Relaxed structures from a DFT study of Si on N's site in Si3N4 (P63/m)

They can include metastable forms and reference structures, such as a clean host or a free molecule. Learned potentials proposed many of the starting structures, and made any amorphous part.

A periodic cell (N95Si73, charge -1), relaxed in HSE06:
168
Lattice="0 -13.173 0 11.4082 -6.5865 0 -3.8027 6.5865 11.6245" pbc="T T T"
Si 11.144 -17.044 0.728
N 8.607 -15.321 0.726
Si 5.387 -14.699 0.723
Si 10.024 -14.318 0.727
N 5.184 -12.977 0.718
N 1.351 -11.151 0.728
N 8.972 -11.232 0.725
Si 7.355 -10.589 0.72
N 7.537 -8.887 0.722
N 4.806 -8.768 0.726
N 0.006 -8.744 0.728
Si 9.181 -8.411 0.726
Si 1.599 -8.122 0.731
Si 6.228 -7.768 0.725
Si 10.103 -6.493 0.728
N 1.473 -6.4 0.735
N 5.191 -4.617 0.728
Si 3.605 -3.908 0.733
N 1.005 -2.227 0.728
N 3.789 -2.191 0.731
Si 2.385 -1.164 0.73
Si 7.825 -15.845 2.185
N 6.227 -15.144 2.175
N 2.364 -13.375 2.178
N 9.999 -13.38 2.185
Si 5.149 -12.038 2.174
Si 9.824 -11.655 2.188
Si 2.173 -11.642 2.176
N 3.78 -10.986 2.177
N 6.57 -11.05 2.185
Si 4.008 -9.272 2.181
N 2.429 -8.565 2.193
N 6.215 -6.802 2.169
Si 1.42 -5.458 2.18
Si 6.031 -5.071 2.18
N 0.032 -4.455 2.177
N 2.801 -4.412 2.182
N 7.604 -4.384 2.217
Si 0.215 -2.745 2.198
N 10.33 -17.332 2.261
N 9.972 -8.858 2.269
Si 9.044 -5.382 2.267
N 8.613 -15.315 3.646
Si 5.391 -14.701 3.626
Si 10.027 -14.311 3.644
N 5.186 -12.98 3.625
N 1.356 -11.189 3.642
N 8.962 -11.247 3.641
Si 7.393 -10.513 3.621
N 4.823 -8.766 3.628
N 7.598 -8.794 3.63
Si 1.616 -8.09 3.649
Si 9.2 -8.127 3.638
Si 6.231 -7.746 3.627
N 1.458 -6.374 3.642
N 5.18 -4.624 3.632
Si 3.599 -3.913 3.635
N 1.018 -2.187 3.634
N 3.797 -2.196 3.63
Si 2.412 -1.155 3.629
Si -0.207 -10.421 3.675
N 0.026 -8.72 3.701
N 9.045 -6.388 3.718
Si 5.179 -12.019 5.064
Si 2.202 -11.649 5.085
N 3.799 -10.978 5.076
N 6.579 -10.996 5.071
Si 4.023 -9.264 5.086
N 2.444 -8.555 5.099
N -1.406 -6.786 5.104
N 6.195 -6.79 5.077
Si 1.387 -5.425 5.086
Si 9.005 -5.427 5.132
Si -1.595 -5.068 5.09
Si 6.023 -5.064 5.084
N -0.001 -4.394 5.082
N 2.786 -4.403 5.088
N 7.615 -4.388 5.107
Si 0.206 -2.677 5.089
Si 7.819 -2.67 5.089
N -1.374 -1.978 5.106
N 6.226 -1.979 5.077
N 2.38 -0.204 5.083
N -1.018 2.212 5.12
N 8.623 -15.341 6.544
N 5.218 -12.967 6.503
N 1.378 -11.199 6.547
N 8.977 -11.199 6.538
Si 7.395 -10.486 6.516
N 4.83 -8.76 6.534
N 7.614 -8.772 6.516
Si 1.597 -8.104 6.543
Si 9.206 -8.099 6.547
Si 6.232 -7.737 6.53
N 1.412 -6.379 6.534
N 5.177 -4.613 6.532
Si 3.593 -3.907 6.539
N 1.026 -2.183 6.539
N 3.802 -2.191 6.534
Si 5.395 -1.519 6.527
Si 2.42 -1.153 6.537
Si -0.205 -10.485 6.563
N 0.006 -8.771 6.567
Si -1.38 -7.737 6.55
N 9.031 -6.374 6.58
Si 5.201 -12.015 7.949
N 3.813 -10.976 7.975
N 6.585 -10.963 7.961
Si 4.02 -9.257 7.988
N 2.43 -8.559 7.992
N -1.42 -6.788 8.004
N 6.201 -6.784 7.974
Si 1.374 -5.435 7.986
Si -1.603 -5.062 7.996
Si 6.011 -5.066 7.985
N -0.005 -4.394 7.989
N 2.777 -4.415 7.985
N 7.605 -4.39 8.007
Si 0.218 -2.68 7.992
Si 7.809 -2.673 7.992
N -1.358 -1.97 7.992
N 6.224 -1.982 7.969
N 2.389 -0.207 7.992
Si -2.413 1.167 8.018
Si 2.221 1.521 7.995
N -1.015 2.19 8.01
Si 7.398 -10.42 9.404
N 4.813 -8.729 9.432
N 7.632 -8.719 9.38
Si 1.59 -8.113 9.444
Si 6.225 -7.723 9.434
N 1.385 -6.392 9.431
N 5.158 -4.661 9.432
N -2.447 -4.602 9.44
Si 3.588 -3.929 9.441
N 1.021 -2.183 9.449
N 3.793 -2.21 9.435
Si -2.186 -1.503 9.439
Si 5.394 -1.543 9.438
Si 2.427 -1.162 9.445
N 5.241 0.197 9.363
N 1.38 1.963 9.448
N -2.787 4.404 9.448
N -0.003 -8.78 9.458
Si -1.39 -7.741 9.456
N -2.344 0.214 9.456
Si -0.201 2.676 9.458
Si 5.242 -11.969 10.814
N 6.527 -10.746 10.819
N 6.167 -2.272 10.808
N 3.802 -10.971 10.864
Si 4.024 -9.258 10.892
N 2.426 -8.556 10.896
N -1.438 -6.788 10.907
N 6.196 -6.792 10.893
Si 1.346 -5.452 10.885
Si -1.63 -5.056 10.904
Si 6.021 -5.067 10.887
N 2.767 -4.464 10.878
N 7.637 -4.454 10.908
N -0.023 -4.4 10.893
Si 0.205 -2.686 10.897
Si 7.82 -2.744 10.882
N -1.373 -1.979 10.895
N 2.412 -0.217 10.904
Si -2.382 1.13 10.916
Si 2.229 1.515 10.9
N -1.001 2.175 10.909

A periodic cell (N95Si73, charge +1), relaxed in HSE06:
168
Lattice="0 -13.173 0 11.4082 -6.5865 0 -3.8027 6.5865 11.6245" pbc="T T T"
N 8.693 -15.4 0.719
Si 10.047 -14.322 0.725
N 5.365 -12.819 0.713
N 8.954 -11.223 0.723
N 1.385 -11.117 0.719
Si -0.225 -10.484 0.725
Si 7.389 -10.485 0.716
N 0 -8.782 0.732
N 7.605 -8.782 0.715
N 4.816 -8.729 0.723
Si 1.586 -8.125 0.725
Si 9.188 -8.117 0.716
Si 6.238 -7.743 0.716
N 1.33 -6.415 0.719
N 9.046 -6.393 0.723
N 5.229 -4.822 0.713
N 0.814 -2.117 0.713
Si 5.723 -14.49 0.751
Si 3.603 -4.297 0.751
Si 2.082 -0.971 0.751
Si 3.803 -2.195 1.296
N 10.406 -17.593 2.188
Si 7.941 -15.882 2.2
N 6.471 -14.999 2.222
N 9.983 -13.388 2.188
N 2.148 -13.241 2.222
Si 5.197 -11.938 2.181
Si 9.78 -11.668 2.181
Si 2.179 -11.527 2.2
N 3.798 -10.939 2.18
N 6.591 -10.936 2.196
Si 4.018 -9.222 2.181
N 9.978 -8.584 2.196
N 2.428 -8.538 2.188
N 6.247 -6.826 2.196
Si 1.288 -5.522 2.2
Si 9.018 -5.455 2.181
Si 6.076 -5.118 2.181
N 2.788 -4.691 2.222
N -0.03 -4.413 2.18
N 7.64 -4.405 2.18
Si 0.135 -2.702 2.181
N 3.803 -2.195 3.227
Si 5.49 -14.637 3.584
N 5.185 -12.943 3.612
N 8.97 -11.215 3.641
N 0 -8.782 3.646
N 4.816 -8.746 3.641
N 9.031 -6.383 3.641
N 5.211 -4.605 3.612
Si 3.592 -4.022 3.584
N 1.011 -2.21 3.612
Si 2.325 -1.099 3.584
N 8.709 -15.406 3.67
Si 10.051 -14.32 3.655
N 1.382 -11.1 3.67
Si -0.23 -10.481 3.655
Si 7.401 -10.486 3.65
N 7.605 -8.782 3.674
Si 1.586 -8.131 3.655
Si 9.183 -8.107 3.65
Si 6.232 -7.752 3.65
N 1.317 -6.425 3.67
Si 5.179 -12.006 5.086
Si 2.21 -11.629 5.087
N 3.803 -10.972 5.087
N 6.584 -10.999 5.09
Si 4.013 -9.254 5.093
N 2.43 -8.554 5.108
N -1.412 -6.791 5.108
N 6.196 -6.789 5.09
Si 1.361 -5.444 5.087
Si 8.993 -5.434 5.093
Si -1.597 -5.07 5.093
Si 6.026 -5.068 5.086
N -0.005 -4.393 5.087
N 2.786 -4.413 5.051
N 7.61 -4.394 5.087
Si 0.203 -2.684 5.086
Si 7.837 -2.685 5.087
N -1.372 -1.971 5.09
N 6.231 -1.966 5.051
N 2.39 -0.206 5.051
N -1.018 2.173 5.107
N 3.803 -2.195 6.416
N 8.62 -15.344 6.543
N 5.206 -12.968 6.526
N 1.373 -11.208 6.543
N 8.979 -11.207 6.543
Si 7.396 -10.498 6.542
N 4.818 -8.758 6.543
N 7.605 -8.782 6.545
Si 9.197 -8.105 6.542
Si 6.224 -7.742 6.542
N 1.415 -6.379 6.543
N 9.019 -6.379 6.543
N 5.179 -4.61 6.526
Si 3.595 -3.915 6.509
N 1.023 -2.179 6.526
Si 5.396 -1.515 6.509
Si 2.417 -1.155 6.509
Si -0.211 -10.5 6.56
N 0 -8.782 6.584
Si 1.593 -8.105 6.56
Si -1.383 -7.74 6.56
Si 5.185 -12.017 7.983
N 3.802 -10.979 7.985
N 6.587 -11.002 7.987
Si 4.014 -9.263 7.994
N 2.42 -8.556 8.02
N -1.406 -6.798 8.02
N 6.192 -6.789 7.988
Si 1.382 -5.425 7.986
Si -1.59 -5.064 7.994
Si 6.014 -5.068 7.983
N 0.002 -4.39 7.985
N 2.784 -4.403 7.961
N 7.604 -4.389 7.985
Si 0.209 -2.674 7.983
Si 7.81 -2.676 7.986
N -1.37 -1.967 7.987
N 6.223 -1.973 7.961
N 2.4 -0.21 7.961
Si -2.425 1.156 7.994
Si 2.215 1.516 7.986
N -1.015 2.182 8.02
Si 7.389 -10.491 9.436
N 4.861 -8.793 9.428
N 7.605 -8.782 9.448
Si 6.234 -7.74 9.436
N -2.421 -4.566 9.427
N 5.171 -4.624 9.43
Si 3.602 -3.899 9.407
N 1.015 -2.165 9.43
N 3.803 -2.195 9.357
Si -2.215 -1.528 9.436
Si 5.378 -1.517 9.407
Si 2.428 -1.17 9.407
N -2.44 0.187 9.427
N 5.222 0.204 9.43
Si 1.606 -8.087 9.482
Si -1.405 -7.738 9.482
N 1.404 -6.362 9.451
N 1.393 1.966 9.451
Si -0.202 2.653 9.482
N -2.798 4.398 9.451
N 0 -8.782 9.618
Si 5.208 -12.036 10.89
N 3.827 -10.994 10.892
N 6.599 -11.008 10.893
Si 4.081 -9.29 10.886
N 2.547 -8.484 10.89
N 6.18 -6.797 10.894
N -1.532 -6.725 10.89
Si 1.403 -5.36 10.869
Si 5.986 -5.078 10.89
Si -1.6 -4.993 10.886
N 0.003 -4.361 10.892
N 7.578 -4.403 10.892
N 2.791 -4.344 10.86
Si 7.743 -2.69 10.869
Si 0.214 -2.644 10.89
N -1.371 -1.953 10.894
N 6.169 -1.997 10.86
N 2.448 -0.245 10.86
Si -2.481 1.111 10.886
Si 2.262 1.465 10.869
N -1.015 2.037 10.89

A periodic cell (N95Si73, charge +2, net moment 1 μB), relaxed in HSE06:
168
Lattice="0 -13.173 0 11.4082 -6.5865 0 -3.8027 6.5865 11.6245" pbc="T T T"
N 8.659 -15.371 0.721
Si 5.819 -14.45 0.72
Si 10.042 -14.314 0.725
N 5.311 -12.849 0.719
N 8.962 -11.218 0.723
N 1.379 -11.12 0.721
Si -0.229 -10.48 0.727
Si 7.395 -10.489 0.718
N -0.009 -8.777 0.733
N 7.61 -8.788 0.717
N 4.818 -8.728 0.726
Si 1.582 -8.125 0.725
Si 9.193 -8.119 0.72
Si 6.243 -7.748 0.719
N 1.346 -6.41 0.721
N 9.048 -6.395 0.726
N 5.247 -4.831 0.714
Si 3.634 -4.33 0.744
N 0.883 -2.129 0.722
Si 2.095 -14.097 0.75
Si 3.788 -2.216 1.359
N 10.398 -17.582 2.19
Si 7.93 -15.901 2.196
N 6.396 -15.048 2.206
N 9.985 -13.379 2.186
N 2.159 -13.233 2.232
Si 5.184 -11.932 2.199
Si 9.786 -11.66 2.181
Si 2.174 -11.512 2.207
N 6.593 -10.96 2.19
N 3.796 -10.935 2.179
Si 4.016 -9.213 2.183
N 9.997 -8.576 2.192
N 2.42 -8.544 2.188
N 6.251 -6.833 2.199
Si 1.29 -5.515 2.198
Si 9.023 -5.461 2.184
Si 6.081 -5.132 2.189
N 2.787 -4.649 2.212
N -0.023 -4.406 2.179
N 7.64 -4.413 2.18
Si 0.149 -2.698 2.189
N 3.791 -2.189 3.238
Si 5.469 -14.63 3.61
N 5.184 -12.942 3.619
N 8.973 -11.212 3.64
Si 7.403 -10.492 3.65
N -0.012 -8.775 3.646
N 4.817 -8.747 3.642
N 9.033 -6.386 3.644
N 5.211 -4.608 3.612
Si 3.596 -4.031 3.599
N 1.011 -2.205 3.622
Si 2.305 -1.083 3.605
N 8.67 -15.375 3.655
Si 10.041 -14.311 3.651
N 1.377 -11.098 3.675
Si -0.235 -10.475 3.659
N 7.61 -8.788 3.665
Si 1.58 -8.129 3.654
Si 9.189 -8.11 3.65
Si 6.237 -7.758 3.654
N 1.334 -6.417 3.663
Si 5.179 -12 5.099
Si 2.208 -11.62 5.095
N 3.803 -10.969 5.088
N 6.586 -11 5.09
Si 4.011 -9.25 5.093
N 2.426 -8.555 5.103
N -1.414 -6.788 5.104
N 6.199 -6.79 5.091
Si 1.36 -5.442 5.087
Si 8.992 -5.434 5.096
Si -1.598 -5.067 5.094
Si 6.027 -5.072 5.092
N -0.004 -4.392 5.087
N 2.786 -4.411 5.057
N 7.609 -4.392 5.083
Si 0.199 -2.684 5.096
Si 7.83 -2.684 5.089
N -1.373 -1.971 5.093
N 6.22 -1.971 5.055
N 2.389 -0.198 5.064
N -1.024 2.182 5.108
N 3.8 -2.194 6.422
N 8.616 -15.339 6.539
N 5.206 -12.968 6.532
N 1.371 -11.205 6.549
N 8.978 -11.204 6.543
Si 7.396 -10.496 6.544
N 4.817 -8.755 6.542
N 7.605 -8.78 6.545
Si 9.196 -8.104 6.545
Si 6.225 -7.741 6.545
N 1.414 -6.379 6.541
N 9.02 -6.378 6.545
N 5.181 -4.609 6.528
Si 3.597 -3.915 6.518
N 1.022 -2.179 6.532
Si 5.392 -1.514 6.522
Si 2.414 -1.155 6.519
Si -0.213 -10.496 6.561
N -0.002 -8.778 6.584
Si 1.591 -8.104 6.554
Si -1.385 -7.737 6.556
Si 5.186 -12.017 7.989
N 3.803 -10.979 7.99
N 6.585 -10.998 7.989
Si 4.014 -9.263 7.991
N 2.419 -8.556 8.015
N -1.406 -6.795 8.017
N 6.193 -6.786 7.989
Si 1.38 -5.423 7.981
Si -1.592 -5.06 7.993
Si 6.017 -5.066 7.985
N 0.001 -4.388 7.99
N 2.786 -4.406 7.968
N 7.607 -4.387 7.988
Si 0.208 -2.672 7.988
Si 7.813 -2.675 7.986
N -1.371 -1.966 7.991
N 6.225 -1.975 7.967
N 2.405 -0.211 7.969
Si -2.422 1.157 7.996
Si 2.217 1.515 7.988
N -1.014 2.186 8.023
Si 7.386 -10.485 9.436
N 4.854 -8.783 9.429
N 7.604 -8.777 9.45
Si 6.235 -7.733 9.437
N 1.399 -6.364 9.45
N -2.425 -4.565 9.428
N 5.177 -4.622 9.435
Si 3.605 -3.908 9.414
N 1.019 -2.167 9.435
N 3.81 -2.204 9.374
Si -2.215 -1.526 9.438
Si 5.388 -1.522 9.418
Si 2.434 -1.176 9.411
N -2.43 0.192 9.433
N 5.226 0.199 9.435
Si 1.593 -8.086 9.46
Si -1.402 -7.734 9.474
N 1.397 1.967 9.456
Si -0.196 2.655 9.478
N -2.79 4.401 9.451
N -0.001 -8.78 9.615
Si 5.215 -12.043 10.893
N 3.832 -11 10.895
N 6.594 -10.999 10.896
Si 4.091 -9.306 10.877
N 2.53 -8.504 10.88
N 6.182 -6.792 10.895
N -1.511 -6.715 10.887
Si 1.385 -5.356 10.856
Si 5.995 -5.072 10.892
Si -1.604 -4.978 10.884
N -0.001 -4.354 10.899
N 2.792 -4.372 10.872
N 7.59 -4.399 10.9
Si 7.765 -2.69 10.872
Si 0.214 -2.635 10.893
N -1.376 -1.955 10.897
N 6.194 -1.99 10.874
N 2.454 -0.251 10.864
Si -2.472 1.114 10.889
Si 2.271 1.454 10.864
N -1.005 2.054 10.899

A periodic cell (N95Si73, charge +1), relaxed in HSE06:
168
Lattice="0 -13.173 0 11.4082 -6.5865 0 -3.8027 6.5865 11.6245" pbc="T T T"
N 8.694 -15.399 0.72
Si 10.047 -14.322 0.726
N 5.366 -12.819 0.714
N 8.955 -11.223 0.724
N 1.385 -11.116 0.72
Si -0.224 -10.483 0.726
Si 7.39 -10.484 0.718
N 0.001 -8.781 0.733
N 7.606 -8.781 0.716
N 4.817 -8.728 0.724
Si 1.587 -8.125 0.726
Si 9.189 -8.117 0.718
Si 6.239 -7.742 0.718
N 1.331 -6.414 0.72
N 9.046 -6.392 0.724
N 5.23 -4.822 0.714
N 0.815 -2.116 0.714
Si 5.723 -14.489 0.753
Si 3.604 -4.296 0.752
Si 2.083 -0.971 0.752
Si 3.803 -2.195 1.297
N 10.406 -17.592 2.19
Si 7.942 -15.882 2.202
N 6.472 -14.999 2.224
N 9.984 -13.387 2.19
N 2.149 -13.241 2.224
Si 5.198 -11.938 2.183
Si 9.781 -11.668 2.182
Si 2.18 -11.527 2.202
N 3.799 -10.939 2.181
N 6.591 -10.935 2.197
Si 4.019 -9.221 2.182
N 9.979 -8.583 2.197
N 2.428 -8.537 2.19
N 6.248 -6.825 2.197
Si 1.289 -5.521 2.202
Si 9.019 -5.454 2.182
Si 6.077 -5.117 2.183
N 2.789 -4.69 2.224
N -0.03 -4.413 2.181
N 7.641 -4.405 2.181
Si 0.136 -2.702 2.183
N 3.803 -2.195 3.229
Si 5.491 -14.636 3.585
N 5.186 -12.943 3.613
N 8.97 -11.215 3.643
N 0.001 -8.781 3.647
N 4.817 -8.746 3.643
N 9.031 -6.383 3.643
N 5.212 -4.604 3.613
Si 3.593 -4.022 3.585
N 1.012 -2.21 3.613
Si 2.326 -1.099 3.585
N 8.71 -15.405 3.672
Si 10.052 -14.319 3.657
N 1.383 -11.1 3.672
Si -0.229 -10.48 3.657
Si 7.401 -10.485 3.652
N 7.606 -8.781 3.676
Si 1.587 -8.131 3.657
Si 9.184 -8.107 3.652
Si 6.233 -7.752 3.652
N 1.318 -6.425 3.672
Si 5.18 -12.006 5.088
Si 2.211 -11.629 5.089
N 3.804 -10.971 5.088
N 6.585 -10.998 5.092
Si 4.014 -9.253 5.095
N 2.43 -8.554 5.109
N -1.411 -6.791 5.109
N 6.197 -6.788 5.092
Si 1.362 -5.443 5.089
Si 8.993 -5.434 5.095
Si -1.597 -5.07 5.095
Si 6.027 -5.068 5.088
N -0.004 -4.392 5.088
N 2.787 -4.412 5.053
N 7.61 -4.393 5.088
Si 0.204 -2.683 5.088
Si 7.838 -2.685 5.089
N -1.371 -1.97 5.092
N 6.232 -1.966 5.052
N 2.391 -0.206 5.053
N -1.017 2.174 5.109
N 3.803 -2.195 6.418
N 8.621 -15.343 6.545
N 5.207 -12.968 6.527
N 1.374 -11.208 6.545
N 8.98 -11.207 6.544
Si 7.396 -10.498 6.544
N 4.819 -8.758 6.544
N 7.606 -8.781 6.547
Si 9.197 -8.105 6.544
Si 6.225 -7.741 6.544
N 1.415 -6.379 6.545
N 9.02 -6.379 6.544
N 5.18 -4.61 6.528
Si 3.596 -3.915 6.511
N 1.023 -2.179 6.528
Si 5.397 -1.514 6.511
Si 2.418 -1.155 6.511
Si -0.21 -10.5 6.561
N 0.001 -8.781 6.586
Si 1.594 -8.104 6.561
Si -1.382 -7.74 6.561
Si 5.186 -12.016 7.984
N 3.803 -10.979 7.987
N 6.588 -11.002 7.989
Si 4.015 -9.263 7.996
N 2.421 -8.555 8.022
N -1.405 -6.798 8.022
N 6.192 -6.789 7.989
Si 1.383 -5.425 7.987
Si -1.589 -5.063 7.996
Si 6.015 -5.067 7.985
N 0.003 -4.389 7.987
N 2.785 -4.402 7.963
N 7.604 -4.389 7.986
Si 0.21 -2.673 7.985
Si 7.811 -2.676 7.987
N -1.37 -1.966 7.989
N 6.224 -1.973 7.963
N 2.401 -0.209 7.963
Si -2.424 1.156 7.996
Si 2.216 1.517 7.987
N -1.014 2.183 8.021
Si 7.39 -10.49 9.438
N 4.861 -8.792 9.429
N 7.606 -8.781 9.449
Si 6.235 -7.739 9.438
N -2.42 -4.566 9.429
N 5.171 -4.624 9.431
Si 3.603 -3.898 9.408
N 1.016 -2.165 9.431
N 3.803 -2.195 9.358
Si -2.214 -1.528 9.438
Si 5.379 -1.517 9.408
Si 2.428 -1.169 9.409
N -2.44 0.188 9.429
N 5.223 0.204 9.431
Si 1.607 -8.087 9.484
Si -1.404 -7.737 9.484
N 1.405 -6.362 9.453
N 1.394 1.966 9.453
Si -0.201 2.653 9.484
N -2.797 4.398 9.453
N 0.001 -8.781 9.62
Si 5.209 -12.036 10.892
N 3.828 -10.994 10.894
N 6.6 -11.008 10.895
Si 4.082 -9.289 10.888
N 2.547 -8.483 10.892
N 6.181 -6.797 10.895
N -1.531 -6.725 10.892
Si 1.404 -5.359 10.871
Si 5.986 -5.078 10.892
Si -1.599 -4.992 10.888
N 0.004 -4.36 10.894
N 7.579 -4.403 10.894
N 2.792 -4.343 10.862
Si 7.744 -2.69 10.871
Si 0.215 -2.643 10.892
N -1.371 -1.953 10.895
N 6.17 -1.997 10.862
N 2.449 -0.244 10.862
Si -2.48 1.112 10.888
Si 2.262 1.465 10.871
N -1.015 2.037 10.892

A periodic cell (N95Si73, net moment 1 μB), relaxed in HSE06:
168
Lattice="0 -13.173 0 11.4082 -6.5865 0 -3.8027 6.5865 11.6245" pbc="T T T"
N 8.693 -15.403 0.727
Si 5.737 -14.494 0.726
Si 10.043 -14.325 0.729
N 5.377 -12.815 0.725
N 8.953 -11.224 0.725
N 1.387 -11.116 0.727
Si -0.222 -10.486 0.729
Si 7.386 -10.486 0.723
N 0 -8.782 0.73
N 7.605 -8.782 0.722
N 4.817 -8.728 0.725
Si 1.586 -8.122 0.729
Si 9.191 -8.12 0.723
Si 6.239 -7.74 0.723
N 1.327 -6.414 0.727
N 9.046 -6.394 0.725
N 5.227 -4.836 0.725
Si 3.593 -4.308 0.726
Si 3.802 -2.196 0.727
N 0.804 -2.108 0.725
Si 2.078 -0.958 0.726
N 10.406 -17.597 2.188
Si 7.91 -15.876 2.203
N 6.425 -15.021 2.221
N 9.98 -13.387 2.188
N 2.191 -13.271 2.221
Si 5.2 -11.951 2.194
Si 9.787 -11.666 2.182
Si 2.188 -11.558 2.203
N 3.801 -10.944 2.182
N 6.589 -10.933 2.203
Si 4.017 -9.229 2.182
N 9.975 -8.587 2.203
N 2.43 -8.536 2.188
N 6.251 -6.827 2.203
Si 1.309 -5.499 2.203
Si 9.012 -5.451 2.182
Si 6.064 -5.115 2.194
N 2.792 -4.64 2.221
N -0.028 -4.409 2.182
N 7.635 -4.406 2.182
Si 0.144 -2.694 2.194
Si 5.421 -14.675 3.598
N 5.189 -12.95 3.617
N 8.971 -11.214 3.641
N 0 -8.782 3.641
N 4.816 -8.749 3.641
N 9.028 -6.383 3.641
N 5.204 -4.606 3.617
Si 3.594 -3.944 3.599
N 1.015 -2.204 3.617
N 3.802 -2.196 3.552
Si 2.392 -1.14 3.599
N 8.697 -15.402 3.667
Si 10.045 -14.324 3.653
N 1.384 -11.112 3.667
Si -0.223 -10.485 3.653
Si 7.401 -10.487 3.654
N 7.605 -8.782 3.684
Si 1.586 -8.124 3.653
Si 9.184 -8.107 3.654
Si 6.231 -7.752 3.654
N 1.326 -6.418 3.667
Si 5.177 -12.017 5.084
Si 2.208 -11.64 5.091
N 3.802 -10.975 5.09
N 6.582 -11.001 5.092
Si 4.012 -9.259 5.091
N 2.431 -8.552 5.104
N -1.415 -6.792 5.104
N 6.195 -6.786 5.093
Si 1.371 -5.441 5.091
Si 8.989 -5.431 5.091
Si -1.593 -5.069 5.091
Si 6.018 -5.062 5.084
N -0.002 -4.393 5.09
N 2.787 -4.425 5.064
N 7.608 -4.392 5.09
Si 0.213 -2.681 5.084
Si 7.829 -2.678 5.091
N -1.37 -1.972 5.093
N 6.241 -1.96 5.064
N 2.38 -0.201 5.064
N -1.016 2.17 5.104
N 8.628 -15.351 6.548
N 5.206 -12.973 6.53
N 1.375 -11.198 6.548
N 8.979 -11.201 6.536
Si 7.394 -10.499 6.541
N 4.823 -8.762 6.536
Si 9.198 -8.107 6.541
Si 6.224 -7.74 6.541
N 1.404 -6.383 6.548
N 9.013 -6.383 6.536
N 5.176 -4.609 6.53
Si 3.587 -3.913 6.516
N 1.026 -2.178 6.53
N 3.803 -2.196 6.494
Si 5.397 -1.524 6.516
Si 2.423 -1.15 6.516
Si -0.212 -10.501 6.557
N 0 -8.782 6.569
N 7.605 -8.782 6.551
Si 1.594 -8.106 6.557
Si -1.382 -7.739 6.557
Si 5.184 -12.022 7.983
N 3.805 -10.98 7.986
N 6.588 -11.009 7.986
Si 4.024 -9.266 7.99
N 2.436 -8.548 8.011
N -1.421 -6.789 8.011
N 6.186 -6.787 7.986
Si 1.377 -5.429 7.991
Si -1.593 -5.055 7.99
Si 6.01 -5.065 7.983
N 0.001 -4.387 7.986
N 2.781 -4.411 7.972
N 7.601 -4.392 7.986
Si 0.214 -2.672 7.983
Si 7.815 -2.68 7.991
N -1.366 -1.963 7.986
N 6.232 -1.973 7.972
N 2.395 -0.203 7.972
Si -2.432 1.148 7.989
Si 2.216 1.522 7.991
N -1.016 2.164 8.011
Si 7.382 -10.486 9.433
N 4.895 -8.817 9.413
N 7.605 -8.782 9.449
Si 6.241 -7.737 9.433
N 5.168 -4.624 9.433
N -2.417 -4.526 9.413
Si 3.597 -3.899 9.414
N 1.016 -2.163 9.433
N 3.802 -2.196 9.38
Si -2.216 -1.537 9.433
Si 5.38 -1.522 9.414
Si 2.43 -1.166 9.414
N -2.478 0.169 9.413
N 5.223 0.201 9.433
N 0 -8.782 9.523
Si 1.618 -8.088 9.476
Si -1.411 -7.727 9.477
N 1.389 -6.362 9.457
N 1.401 1.978 9.457
Si -0.208 2.642 9.477
N -2.79 4.385 9.457
Si 5.209 -12.039 10.893
N 3.832 -10.994 10.894
N 6.603 -11.012 10.895
Si 4.107 -9.29 10.877
N 2.622 -8.435 10.855
N 6.176 -6.799 10.895
N -1.611 -6.685 10.855
Si 1.398 -5.364 10.88
Si 5.983 -5.078 10.893
Si -1.614 -4.971 10.877
N -0.001 -4.358 10.894
N 7.577 -4.408 10.894
N 2.787 -4.345 10.867
Si 7.749 -2.693 10.88
Si 0.216 -2.642 10.893
N 6.172 -2 10.867
N -1.371 -1.949 10.895
N 2.449 -0.241 10.867
Si -2.494 1.088 10.876
Si 2.261 1.471 10.88
N -1.011 1.947 10.855
